Relaxed structures: TiSi2 on GaSb(110)

The contact is strained to fit the semiconductor's face, in one or more orientations, and the learned potential PET-MAD chose the terminations. DFT then relaxed each cell, with the semiconductor's middle held.

A periodic cell with two interfaces (Ga48Sb48Si70Ti42), relaxed in r2SCAN:
208
Lattice="-8.6722 0 0 -4.3361 -12.2643 0 -0.0425 3.0396 40.8753" pbc="T T T"
Sb -10.84 -10.731 1.084
Sb -6.504 -10.731 1.084
Ga -8.672 -6.132 1.084
Ga -4.336 -6.132 1.084
Sb -6.504 -4.599 1.084
Sb -2.168 -4.599 1.084
Ga -8.672 0 1.084
Ga -4.336 0 1.084
Ga -10.84 -9.198 3.252
Ga -6.504 -9.198 3.252
Sb -8.672 -7.665 3.252
Sb -4.336 -7.665 3.252
Ga -6.504 -3.066 3.252
Ga -2.168 -3.066 3.252
Sb -8.672 -1.533 3.252
Sb -4.336 -1.533 3.252
Sb -10.84 -10.731 5.42
Sb -6.504 -10.731 5.42
Ga -8.672 -6.132 5.42
Ga -4.336 -6.132 5.42
Sb -6.504 -4.599 5.42
Sb -2.168 -4.599 5.42
Ga -8.672 0 5.42
Ga -4.336 0 5.42
Sb -4.346 -7.681 7.535
Sb -8.704 -1.588 7.509
Sb -4.33 -1.589 7.529
Ga -10.842 -9.173 7.574
Sb -8.672 -7.673 7.559
Ga -6.513 -9.237 7.687
Ga -6.517 -3.103 7.659
Ga -2.185 -3.138 7.669
Ga -8.748 0.131 9.461
Ga -4.295 -6.123 9.649
Sb -10.826 -10.747 9.727
Ga -4.318 -0.055 9.656
Ga -8.755 -6.213 9.76
Sb -6.538 -4.691 9.856
Sb -6.556 -10.631 10.06
Sb -2.166 -4.543 10.064
Sb -8.651 -1.696 11.444
Sb -4.448 -1.901 11.555
Sb -4.621 -7.794 11.717
Sb -8.636 -8.057 11.761
Ti -4.127 -10.74 12.09
Ga -6.605 -3.482 12.353
Ga -10.21 -10.546 12.471
Ga -2.63 -5.826 12.565
Ga -2.133 -0.463 12.64
Ti -6.77 -10.194 13.126
Ti -2.325 -3.148 13.074
Ti -6.569 -6.061 13.237
Ti -6.632 -0.86 13.318
Ti -11.014 -8.204 13.496
Si -4.479 -4.514 13.902
Si -4.388 0.432 13.999
Si -8.813 -6.971 14.127
Si -8.863 -2.045 14.147
Si -4.577 -9.314 14.175
Si -8.81 -4.514 14.305
Si -4.427 -2.031 14.462
Si -8.845 0.405 14.482
Si -4.472 -6.92 14.626
Si -8.81 -9.388 14.734
Ti -6.634 -3.246 15.14
Ti -11.02 -10.6 15.205
Ti -10.944 -5.739 15.248
Ti -2.329 -0.799 15.325
Ti -6.644 -8.134 15.36
Si -2.298 -3.279 15.941
Si -6.658 -10.594 16.043
Si -6.652 -5.676 16.008
Si -6.664 -0.781 16.011
Si -10.988 -8.178 16.149
Si -4.472 -4.485 16.522
Si -4.491 0.45 16.597
Si -4.508 -9.356 16.686
Si -8.803 -6.955 16.715
Si -8.823 -2.028 16.661
Ti -8.811 -4.484 17.299
Ti -4.472 -2.02 17.306
Ti -8.826 0.426 17.317
Ti -8.824 -9.382 17.441
Ti -4.479 -6.915 17.4
Si -10.968 -5.701 18.045
Si -6.64 -3.25 17.99
Si -2.319 -0.796 18.05
Si -11.011 -10.609 18.058
Si -6.643 -8.153 18.111
Si -10.983 -8.155 18.743
Si -6.661 -5.694 18.705
Si -2.309 -3.247 18.667
Si -6.646 -0.808 18.661
Si -6.651 -10.608 18.754
Ti -4.473 -4.481 19.343
Ti -4.485 -9.382 19.421
Ti -8.81 -6.934 19.42
Ti -8.818 -2.024 19.357
Ti -4.491 0.433 19.371
Si -4.48 -6.924 20.144
Si -8.826 -4.468 20.097
Si -4.479 -2.026 20.087
Si -8.812 0.419 20.114
Si -8.823 -9.388 20.176
Si -10.98 -5.714 20.739
Si -6.655 -3.257 20.678
Si -2.312 -0.792 20.709
Si -10.994 -10.601 20.756
Si -6.647 -8.159 20.766
Ti -2.318 -3.25 21.431
Ti -6.643 -0.802 21.434
Ti -6.642 -10.614 21.511
Ti -10.987 -8.157 21.497
Ti -6.66 -5.7 21.483
Si -4.484 -4.478 22.099
Si -8.816 -2.025 22.11
Si -4.494 0.436 22.148
Si -4.477 -9.382 22.186
Si -8.815 -6.942 22.192
Si -4.477 -2.023 22.742
Si -4.489 -6.93 22.804
Si -8.845 -4.479 22.795
Si -8.802 0.429 22.808
Si -8.811 -9.384 22.864
Ti -6.657 -3.253 23.413
Ti -6.641 -8.155 23.548
Ti -10.995 -5.709 23.537
Ti -2.313 -0.786 23.453
Ti -6.645 1.645 23.554
Si -6.638 -0.827 24.139
Si -10.993 -8.164 24.193
Si -2.343 -3.227 24.166
Si -6.662 -5.685 24.259
Si -2.307 1.644 24.332
Si -8.822 -2.052 24.704
Si -8.836 -6.918 24.845
Si -4.492 -4.467 24.811
Si -4.488 0.452 24.847
Si -4.468 -9.417 24.913
Ti -4.503 -6.937 25.53
Ti -4.479 -2.007 25.493
Ti -8.856 -4.471 25.65
Ti -8.78 0.387 25.607
Ti -8.807 -9.384 25.715
Si -6.645 -3.263 26.12
Si -2.308 -0.794 26.229
Si -6.6 -8.17 26.394
Si -11.015 -5.736 26.371
Si -6.647 1.61 26.552
Si -11.036 -8.186 26.708
Si -2.414 -3.19 26.678
Si -6.649 -0.848 26.729
Si -6.561 -5.706 26.86
Si -2.316 1.61 26.955
Ti -8.852 -2.079 27.357
Ti -8.806 -7 27.539
Ti -4.406 0.063 27.617
Ti -4.607 -4.063 27.735
Ti -4.498 -9.286 27.781
Ga -4.305 -6.6 28.214
Ga -9.131 0.297 28.293
Ga -8.053 -4.42 28.39
Ga -8.777 -9.626 28.509
Ti -10.642 -4.619 28.765
Sb -6.48 -1.939 29.097
Sb -2.464 -1.677 29.135
Sb -6.625 -8.041 29.3
Sb -10.828 -7.841 29.412
Sb -4.411 -4.52 30.807
Sb -8.697 1.563 30.807
Sb -4.399 1.419 31.009
Sb -8.686 -4.633 31.139
Ga -6.613 -0.106 31.111
Ga -6.513 -6.206 31.211
Ga -2.157 -0.017 31.216
Ga -10.941 -6.024 31.405
Ga -8.719 -9.262 33.212
Ga -4.388 -9.293 33.204
Ga -4.378 -3.132 33.185
Sb -6.534 -7.743 33.34
Ga -8.709 -3.068 33.299
Sb -6.538 -1.566 33.314
Sb -2.213 -1.572 33.334
Sb -10.905 -7.744 33.361
Ga -10.883 -6.159 35.455
Ga -6.547 -6.159 35.455
Sb -8.715 -4.626 35.455
Sb -4.379 -4.626 35.455
Ga -6.547 -0.027 35.455
Ga -2.211 -0.027 35.455
Sb -8.715 1.507 35.455
Sb -4.379 1.507 35.455
Ga -8.715 -9.225 37.623
Ga -4.379 -9.225 37.623
Sb -10.883 -7.692 37.623
Sb -6.547 -7.692 37.623
Ga -8.715 -3.093 37.623
Ga -4.379 -3.093 37.623
Sb -6.547 -1.56 37.623
Sb -2.211 -1.56 37.623
Ga -10.883 -6.159 39.791
Ga -6.547 -6.159 39.791
Sb -8.715 -4.626 39.791
Sb -4.379 -4.626 39.791
Ga -6.547 -0.027 39.791
Ga -2.211 -0.027 39.791
Sb -8.715 1.507 39.791
Sb -4.379 1.507 39.791

A periodic cell with two interfaces (Ga48Sb49Si56Ti32), relaxed in r2SCAN:
185
Lattice="-8.6722 0 0 -4.3361 -12.2643 0 -2.1999 -5.9912 38.1702" pbc="T T T"
Ga -13.008 -12.264 1.084
Ga -8.672 -12.264 1.084
Sb -10.84 -10.731 1.084
Sb -6.504 -10.731 1.084
Ga -8.672 -6.132 1.084
Ga -4.336 -6.132 1.084
Sb -6.504 -4.599 1.084
Sb -2.168 -4.599 1.084
Ga -10.84 -9.198 3.252
Ga -6.504 -9.198 3.252
Sb -8.672 -7.665 3.252
Sb -4.336 -7.665 3.252
Ga -6.504 -3.066 3.252
Ga -2.168 -3.066 3.252
Sb -8.672 -1.533 3.252
Sb -4.336 -1.533 3.252
Ga -13.008 -12.264 5.42
Ga -8.672 -12.264 5.42
Sb -10.84 -10.731 5.42
Sb -6.504 -10.731 5.42
Ga -8.672 -6.132 5.42
Ga -4.336 -6.132 5.42
Sb -6.504 -4.599 5.42
Sb -2.168 -4.599 5.42
Ga -2.171 -3.002 7.476
Ga -10.904 -9.228 7.648
Sb -8.675 -7.74 7.6
Sb -4.34 -7.627 7.572
Ga -6.51 -3.075 7.617
Sb -8.673 -1.553 7.554
Sb -4.339 -1.511 7.601
Ga -6.453 -9.249 7.679
Ga -8.585 -12.008 9.575
Ga -4.215 -5.913 9.606
Ga -8.697 -6.125 9.686
Ga -4.466 -12.398 9.759
Sb -10.933 -10.857 9.8
Sb -6.514 -4.575 9.837
Sb -2.063 -4.327 9.774
Sb -6.401 -10.561 10.024
Sb -4.058 -7.938 11.434
Sb -8.553 -13.194 11.927
Ti -2.273 -5.905 11.958
Sb -13.328 -14.13 12.101
Sb -8.541 -7.338 12.184
Ga -6.694 -3.483 12.339
Ga -11.694 -10.495 12.385
Ga -4.453 -4.758 12.725
Ti -5.858 -9.467 12.832
Ga -10.948 -13.074 13.294
Si -7.104 -11.499 13.293
Si -2.293 -3.581 13.315
Si -10.887 -8.223 13.398
Si -6.627 -5.919 13.469
Ti -4.592 -12.012 14.049
Ti -8.799 -4.736 14.031
Ti -8.834 -9.608 14.07
Ti -4.503 -7.108 14.117
Ti -4.534 -2.386 14.134
Si -2.312 -5.896 14.727
Si -6.675 -13.354 14.875
Si -10.996 -10.861 14.918
Si -6.734 -8.289 14.904
Si -6.722 -3.467 14.962
Si -4.486 -9.598 15.165
Si -13.181 -14.49 15.285
Si -8.857 -12.102 15.311
Si -8.881 -7.144 15.383
Si -4.517 -4.717 15.38
Ti -11.024 -13.289 16.047
Ti -6.702 -10.817 15.985
Ti -11.027 -8.374 16.041
Ti -2.333 -3.467 16.042
Ti -6.709 -5.93 16.105
Si -8.865 -14.533 16.847
Si -4.533 -12.052 16.801
Si -8.852 -9.61 16.814
Si -4.524 -7.181 16.833
Si -8.875 -4.695 16.817
Si -6.692 -13.28 17.38
Si -11.029 -10.847 17.424
Si -6.697 -8.388 17.409
Si -2.362 -5.925 17.412
Si -6.706 -3.461 17.468
Ti -13.214 -14.509 18.131
Ti -8.861 -12.067 18.118
Ti -4.525 -9.617 18.085
Ti -8.873 -7.157 18.144
Ti -4.533 -4.71 18.121
Si -11.038 -13.288 18.831
Si -6.696 -10.828 18.82
Si -11.037 -8.385 18.845
Si -2.371 -3.477 18.846
Si -6.705 -5.934 18.869
Si -8.879 -14.509 19.482
Si -4.531 -12.067 19.477
Si -8.866 -9.607 19.483
Si -4.532 -7.167 19.485
Si -8.875 -4.707 19.482
Ti -6.701 -13.29 20.165
Ti -11.033 -10.83 20.178
Ti -6.71 -8.381 20.202
Ti -2.365 -5.93 20.192
Ti -6.714 -3.48 20.206
Si -4.538 -9.632 20.836
Si -13.213 -14.52 20.913
Si -8.866 -12.053 20.917
Si -4.535 -4.7 20.863
Si -8.877 -7.153 20.988
Si -11.048 -13.283 21.446
Si -6.709 -10.836 21.516
Si -11.024 -8.393 21.484
Si -6.714 -5.938 21.514
Si -2.362 -3.483 21.501
Ti -8.873 -14.512 22.262
Ti -4.544 -12.059 22.309
Ti -8.874 -9.597 22.303
Ti -4.52 -7.161 22.276
Ti -8.874 -4.72 22.293
Si -11.049 -15.767 22.994
Si -6.711 -13.309 23.036
Si -11.03 -10.83 22.963
Si -6.73 -8.357 23.006
Si -2.353 -5.915 23.004
Si -4.554 -9.612 23.339
Si -4.527 -4.681 23.361
Si -13.228 -14.604 23.496
Si -8.859 -12.021 23.469
Si -8.871 -7.134 23.626
Ti -10.994 -13.343 24.085
Ti -11.104 -8.369 24.225
Ti -6.741 -15.768 24.263
Ti -6.702 -10.778 24.297
Ti -6.661 -5.866 24.292
Si -8.854 -14.51 24.871
Si -4.496 -7.073 24.858
Sb -4.543 -12.355 25.271
Ga -6.769 -8.118 25.735
Sb -8.747 -4.464 25.734
Sb -9.093 -9.642 25.843
Ga -7.085 -13.049 25.956
Ga -2.24 -6.17 25.956
Ga -9.674 -12.273 26.08
Sb -4.36 -9.588 26.103
Sb -4.625 -4.55 26.245
Ga -12.927 -15.297 28.116
Sb -10.757 -13.608 28.297
Sb -6.506 -13.87 28.407
Sb -6.66 -7.449 28.45
Ga -8.823 -8.979 28.466
Sb -10.903 -7.308 28.457
Ga -8.741 -15.288 28.576
Ga -4.424 -8.791 28.711
Sb -13.013 -16.608 30.516
Ga -10.857 -12.186 30.548
Ga -6.56 -12.163 30.513
Sb -8.737 -10.611 30.555
Sb -4.357 -10.644 30.585
Ga -6.618 -5.956 30.631
Sb -8.736 -16.8 30.686
Ga -10.817 -5.897 30.65
Ga -13.04 -15.189 32.75
Ga -8.704 -15.189 32.75
Sb -10.872 -13.656 32.75
Sb -6.536 -13.656 32.75
Ga -8.704 -9.057 32.75
Ga -4.368 -9.057 32.75
Sb -10.872 -7.524 32.75
Sb -6.536 -7.524 32.75
Sb -13.04 -16.723 34.918
Sb -8.704 -16.723 34.918
Ga -10.872 -12.123 34.918
Ga -6.536 -12.123 34.918
Sb -8.704 -10.59 34.918
Sb -4.368 -10.59 34.918
Ga -6.536 -5.991 34.918
Ga -2.2 -5.991 34.918
Ga -13.04 -15.189 37.086
Ga -8.704 -15.189 37.086
Sb -10.872 -13.656 37.086
Sb -6.536 -13.656 37.086
Ga -8.704 -9.057 37.086
Ga -4.368 -9.057 37.086
Sb -10.872 -7.524 37.086
Sb -6.536 -7.524 37.086

A periodic cell with two interfaces (Ga52Sb51Si68Ti39), relaxed in r2SCAN:
210
Lattice="-8.6722 0 0 -4.3361 -12.2643 0 -2.364 -0.1603 42.0044" pbc="T T T"
Ga -13.008 -12.264 1.084
Ga -8.672 -12.264 1.084
Sb -10.84 -10.731 1.084
Sb -6.504 -10.731 1.084
Ga -8.672 -6.132 1.084
Ga -4.336 -6.132 1.084
Sb -6.504 -4.599 1.084
Sb -2.168 -4.599 1.084
Ga -10.84 -9.198 3.252
Ga -6.504 -9.198 3.252
Sb -8.672 -7.665 3.252
Sb -4.336 -7.665 3.252
Ga -6.504 -3.066 3.252
Ga -2.168 -3.066 3.252
Sb -8.672 -1.533 3.252
Sb -4.336 -1.533 3.252
Ga -13.008 -12.264 5.42
Ga -8.672 -12.264 5.42
Sb -10.84 -10.731 5.42
Sb -6.504 -10.731 5.42
Ga -8.672 -6.132 5.42
Ga -4.336 -6.132 5.42
Sb -6.504 -4.599 5.42
Sb -2.168 -4.599 5.42
Ga -10.915 -9.064 7.457
Sb -8.638 -7.726 7.506
Sb -8.706 -1.607 7.535
Ga -6.409 -9.19 7.576
Sb -4.366 -7.501 7.64
Ga -2.157 -3.146 7.634
Ga -6.537 -3.118 7.728
Sb -4.315 -1.574 7.685
Sb -10.919 -10.969 9.271
Ga -8.664 -6.221 9.614
Ga -8.791 -0.154 9.704
Ga -8.505 -12.125 9.76
Sb -6.363 -10.549 9.815
Ga -4.433 -5.84 9.787
Sb -10.791 -4.48 9.962
Sb -6.678 -4.428 10.152
Ga -11.007 -9.24 11.138
Sb -8.589 -8.345 11.623
Sb -4.646 -7.459 11.827
Ga -8.673 -0.895 12.042
Ti -4.614 -10.249 12.079
Ga -9.141 -11.778 12.19
Ti -8.777 -5.605 12.168
Sb -4.358 -2.314 12.236
Ga -10.254 -3.101 12.532
Ti -6.597 -3.937 13.237
Ti -6.651 -12.299 13.287
Si -11.116 -10.762 13.348
Si -6.59 -9.579 13.376
Ti -10.98 -7.993 13.361
Si -6.736 -6.528 13.414
Si -6.597 -1.156 13.399
Si -10.827 -5.4 13.546
Si -13.179 -11.523 14.436
Ti -8.822 -10.103 14.415
Si -4.443 -8.875 14.514
Si -8.827 -7.296 14.515
Ti -4.448 -6.118 14.498
Ti -8.747 -1.964 14.48
Si -8.693 -4.606 14.567
Si -4.589 -3.503 14.673
Si -4.37 -0.53 14.684
Ti -6.627 -8.083 15.626
Ti -10.961 -12.181 15.672
Si -6.653 -10.896 15.669
Si -10.961 -9.399 15.703
Si -6.586 -5.312 15.731
Ti -10.937 -4.003 15.714
Si -6.641 -2.659 15.717
Si -2.231 -1.286 15.665
Si -10.96 -6.774 15.76
Si -8.803 -11.425 16.904
Ti -13.132 -10.157 16.858
Si -8.776 -8.808 16.874
Si -4.464 -7.39 16.906
Ti -8.783 -6.025 16.903
Si -4.415 -4.774 16.94
Si -8.789 -3.256 16.924
Ti -4.433 -1.991 16.863
Si -8.772 -0.645 16.887
Ti -6.611 -12.179 18.045
Si -10.969 -10.857 18.084
Si -6.61 -9.413 18.061
Ti -10.944 -8.095 18.076
Si -6.622 -6.778 18.077
Si -10.937 -5.334 18.115
Ti -6.608 -4.004 18.074
Si -2.277 -2.679 18.094
Si -6.599 -1.237 18.077
Ti -8.781 -10.13 19.243
Si -4.443 -0.639 19.249
Si -13.125 -11.469 19.255
Si -4.439 -8.824 19.252
Si -8.779 -7.37 19.267
Ti -4.451 -6.065 19.263
Si -8.77 -4.713 19.273
Si -4.444 -3.28 19.276
Ti -8.78 -1.953 19.266
Ti -10.957 -12.186 20.447
Si -6.603 -10.844 20.422
Si -10.952 -9.418 20.439
Ti -6.609 -8.092 20.435
Si -10.938 -6.774 20.445
Si -6.622 -5.332 20.439
Si -6.605 -2.678 20.444
Si -2.283 -1.238 20.434
Ti -10.936 -4 20.467
Si -8.761 -11.452 21.597
Ti -13.111 -10.126 21.642
Si -8.783 -8.817 21.633
Si -4.429 -7.375 21.628
Ti -8.785 -6.055 21.648
Si -4.451 -4.731 21.603
Si -8.766 -3.276 21.635
Ti -4.45 -1.949 21.626
Si -8.804 -0.636 21.62
Ti -6.627 -12.15 22.835
Si -10.926 -10.886 22.786
Si -6.603 -9.391 22.816
Si -6.601 -6.794 22.796
Si -10.954 -5.297 22.808
Ti -6.606 -4.033 22.818
Si -2.265 -2.682 22.798
Si -6.638 -1.24 22.809
Ti -10.953 -8.113 22.893
Si -13.089 -11.412 23.988
Ti -8.774 -10.119 24.003
Ti -4.426 -6.034 24.002
Si -8.801 -4.761 23.989
Si -4.435 -3.268 23.968
Si -4.507 -0.576 24.008
Si -4.483 -8.725 24.088
Si -8.778 -7.414 24.083
Ti -8.817 -1.898 24.084
Si -11.127 -9.715 25.072
Si -6.57 -2.758 25.109
Si -2.402 -1.353 25.096
Si -6.524 -10.736 25.156
Ti -6.638 -8.089 25.164
Si -10.857 -6.664 25.171
Si -6.659 -5.412 25.166
Ti -10.98 -4.05 25.226
Ti -11.028 -12.283 25.263
Si -4.606 -4.641 26.213
Si -8.629 -3.433 26.159
Ti -4.549 -1.88 26.335
Si -9.045 -0.316 26.331
Ga -8.667 -11.433 26.431
Ti -8.755 -6.073 26.447
Ti -13.199 -9.949 26.518
Sb -11.092 -7.995 27.577
Ti -6.716 -4.275 27.559
Ga -8.808 -9.362 27.863
Sb -6.598 -7.809 27.863
Ga -10.319 -4.01 27.876
Sb -6.919 -1.459 27.874
Sb -2.336 -1.39 28.02
Ga -4.215 -3.432 28.344
Sb -13.217 -10.642 29.722
Sb -8.811 -4.807 29.94
Ga -10.92 -6.56 29.953
Ga -11.144 -12.259 30.086
Ga -6.697 -6.466 30.112
Ga -6.665 -12.148 30.226
Sb -8.928 -10.788 30.158
Sb -4.467 -5.009 30.343
Ga -13.197 -9.403 32.094
Ga -8.868 -3.224 32.182
Sb -11.021 -1.664 32.206
Sb -6.721 -1.661 32.179
Sb -11.036 -7.871 32.275
Sb -6.715 -7.892 32.322
Ga -4.538 -3.177 32.292
Ga -8.896 -9.388 32.36
Sb -13.201 -10.87 34.357
Ga -11.042 -6.286 34.406
Ga -6.7 -6.273 34.422
Sb -8.875 -4.749 34.38
Sb -4.531 -4.742 34.436
Ga -6.728 -0.184 34.403
Ga -2.329 -0.175 34.417
Sb -8.867 -10.951 34.468
Ga -13.204 -9.359 36.584
Ga -8.868 -9.359 36.584
Sb -11.036 -7.826 36.584
Sb -6.7 -7.826 36.584
Ga -8.868 -3.226 36.584
Ga -4.532 -3.226 36.584
Sb -11.036 -1.693 36.584
Sb -6.7 -1.693 36.584
Sb -13.204 -10.892 38.752
Sb -8.868 -10.892 38.752
Ga -11.036 -6.292 38.752
Ga -6.7 -6.292 38.752
Sb -8.868 -4.759 38.752
Sb -4.532 -4.759 38.752
Ga -6.7 -0.16 38.752
Ga -2.364 -0.16 38.752
Ga -13.204 -9.359 40.92
Ga -8.868 -9.359 40.92
Sb -11.036 -7.826 40.92
Sb -6.7 -7.826 40.92
Ga -8.868 -3.226 40.92
Ga -4.532 -3.226 40.92
Sb -11.036 -1.693 40.92
Sb -6.7 -1.693 40.92

A periodic cell with two interfaces (Ga46Sb49Si63Ti38), relaxed in r2SCAN:
196
Lattice="-4.3361 6.1322 0 -13.0083 -6.1322 0 4.5499 -0.9618 39.2814" pbc="T T T"
Sb -10.84 -4.599 1.084
Ga -13.008 0 1.084
Ga -8.672 0 1.084
Ga -4.336 0 1.084
Ga 0 0 1.084
Sb -10.84 1.533 1.084
Sb -6.504 1.533 1.084
Sb -2.168 1.533 1.084
Ga -10.84 -3.066 3.252
Ga -6.504 -3.066 3.252
Sb -13.008 -1.533 3.252
Sb -8.672 -1.533 3.252
Sb -4.336 -1.533 3.252
Ga -6.504 3.066 3.252
Ga -2.168 3.066 3.252
Sb -4.336 4.599 3.252
Sb -10.84 -4.599 5.42
Ga -13.008 0 5.42
Ga -8.672 0 5.42
Ga -4.336 0 5.42
Ga 0 0 5.42
Sb -10.84 1.533 5.42
Sb -6.504 1.533 5.42
Sb -2.168 1.533 5.42
Sb -8.627 -1.635 7.495
Ga -6.523 3.138 7.524
Ga -2.19 3.153 7.503
Ga -10.83 -3.061 7.589
Sb -4.393 -1.564 7.575
Sb -12.987 -1.518 7.604
Sb -4.34 4.665 7.638
Ga -6.463 -3.241 7.759
Ga -8.742 -0.078 9.567
Sb -6.569 1.468 9.572
Sb -2.265 1.589 9.593
Ga -4.359 -0.049 9.739
Ga 0.031 0.26 9.683
Sb -10.696 -4.475 9.849
Ga -13.034 -0.104 9.855
Sb -10.864 1.481 10.193
Sb -7.986 -1.787 11.534
Ga -6.728 2.862 11.771
Sb -4.546 -1.403 12.054
Ga -2.192 2.425 12.134
Sb -13.638 -1.359 12.222
Ga -9.959 -3.436 12.363
Sb -0.431 0.252 12.355
Ti -8.917 0.875 12.363
Ga -4.488 2.828 12.937
Si -11.001 -0.273 13.244
Ti -6.508 -3.495 13.299
Si -6.673 0.549 13.294
Ti -10.964 -5.548 13.564
Ti -2.16 -1.473 13.646
Ti -13.124 -3.496 14.044
Si -12.792 0.976 14.047
Ti -8.794 -1.378 14.103
Ti -4.373 0.499 14.172
Si -8.149 2.586 14.266
Si -3.812 4.771 14.361
Si -10.588 -3.373 14.867
Si -6.166 -1.457 14.928
Si -1.856 0.651 14.943
Si -14.34 -1.455 15.021
Si -9.838 0.736 15.055
Si -5.662 2.593 15.129
Si -7.903 -3.383 15.585
Si -3.632 -1.44 15.684
Ti -11.64 -1.293 15.738
Si 0.689 0.687 15.677
Ti -7.293 0.648 15.832
Ti -2.986 2.72 15.787
Ti -9.606 -5.427 16.343
Ti -5.254 -3.387 16.477
Ti -0.953 -1.363 16.462
Si -13.282 -3.379 16.611
Si -8.951 -1.345 16.636
Si -4.613 0.662 16.695
Si -11.26 0.723 17.181
Si -2.595 4.796 17.216
Si -6.912 2.715 17.3
Si -10.69 -3.36 17.368
Si -6.376 -1.323 17.421
Si -2.032 0.704 17.419
Si -12.996 -1.305 17.934
Si -8.679 0.727 18.006
Si -4.339 2.765 17.996
Ti -8 -3.345 18.167
Ti -3.685 -1.324 18.245
Ti 0.651 0.745 18.21
Ti -10.326 -1.287 18.779
Ti -1.642 2.795 18.783
Si -9.647 -5.37 18.928
Ti -5.986 0.739 18.85
Si -5.318 -3.333 19.01
Si -0.989 -1.292 19.01
Si -11.957 -3.302 19.552
Si -7.638 -1.289 19.606
Si -3.301 0.765 19.608
Si -11.424 0.778 19.705
Si -2.749 4.852 19.727
Si -7.082 2.809 19.794
Si -9.39 -3.306 20.312
Si -5.054 -1.267 20.412
Si -0.73 0.783 20.359
Ti -13.074 -1.254 20.492
Ti -8.716 0.787 20.554
Ti -4.393 2.827 20.561
Ti -11.035 -5.32 21.093
Ti -6.705 -3.294 21.13
Ti -2.358 -1.249 21.174
Si -10.376 -1.231 21.325
Si -1.717 2.862 21.338
Si -6.063 0.79 21.391
Si -8.336 -5.328 21.883
Si 0.339 -1.207 21.932
Si -4.031 -3.269 21.995
Si -12.138 -3.241 22.061
Si -3.487 0.801 22.134
Si -7.761 -1.221 22.152
Si -10.118 0.855 22.676
Si -5.769 2.88 22.72
Si -1.445 4.969 22.655
Ti -9.431 -3.26 22.849
Ti -0.787 0.853 22.915
Ti -5.147 -1.259 22.998
Ti -11.727 -1.204 23.507
Ti -7.422 0.843 23.538
Ti -3.119 2.902 23.501
Si -6.88 -3.247 23.634
Si -11.12 -5.2 23.66
Si -2.405 -1.203 23.765
Si -0.5 2.979 24.159
Si -8.489 -5.297 24.333
Si -9.112 -1.193 24.261
Si -4.767 0.829 24.314
Si 0.134 -1.092 24.416
Si -4.042 -3.24 24.551
Si -10.73 -3.148 24.986
Si -2.358 0.918 24.954
Ti -10.114 0.968 25.159
Ti -5.853 2.942 25.231
Ti -1.555 5.153 25.181
Si -5.967 -2.238 25.561
Ti 0.54 1.059 25.775
Ti -8.196 -3.448 25.92
Ti -3.729 -1.14 26.018
Si -12.657 -2.306 26.144
Sb -3.242 3.388 26.322
Ga -8.241 -0.755 26.636
Sb -5.981 0.714 27.054
Sb -10.023 -5.258 27.307
Ti -10.55 -2.396 27.431
Ga -1.478 -1.922 27.497
Sb -1.741 0.769 27.453
Sb -10.953 0.427 27.657
Sb -4.089 -2.42 29.172
Sb -12.738 -2.392 29.428
Sb -8.472 -2.387 29.435
Ga -6.257 -3.927 29.545
Ga -6.422 1.906 29.53
Ga -1.989 2.332 29.626
Ga -10.634 -4.059 29.708
Sb -4.343 3.615 29.676
Ga -4.118 -1.094 31.54
Ga -12.699 -0.992 31.672
Ga -8.49 -0.951 31.693
Ga 0.123 -0.899 31.745
Sb -6.286 0.472 31.732
Sb -10.611 0.64 31.704
Sb -2.038 0.608 31.681
Sb 2.404 0.478 31.757
Ga -10.626 -4.028 33.861
Ga -6.29 -4.028 33.861
Sb -8.458 -2.495 33.861
Sb -4.122 -2.495 33.861
Sb 0.214 -2.495 33.861
Ga -6.29 2.104 33.861
Ga -1.954 2.104 33.861
Sb 0.214 3.637 33.861
Sb -6.29 -5.561 36.029
Ga -12.794 -0.962 36.029
Ga -8.458 -0.962 36.029
Ga -4.122 -0.962 36.029
Ga 0.214 -0.962 36.029
Sb -6.29 0.571 36.029
Sb -1.954 0.571 36.029
Sb 2.382 0.571 36.029
Ga -10.626 -4.028 38.197
Ga -6.29 -4.028 38.197
Sb -8.458 -2.495 38.197
Sb -4.122 -2.495 38.197
Sb 0.214 -2.495 38.197
Ga -6.29 2.104 38.197
Ga -1.954 2.104 38.197
Sb 0.214 3.637 38.197
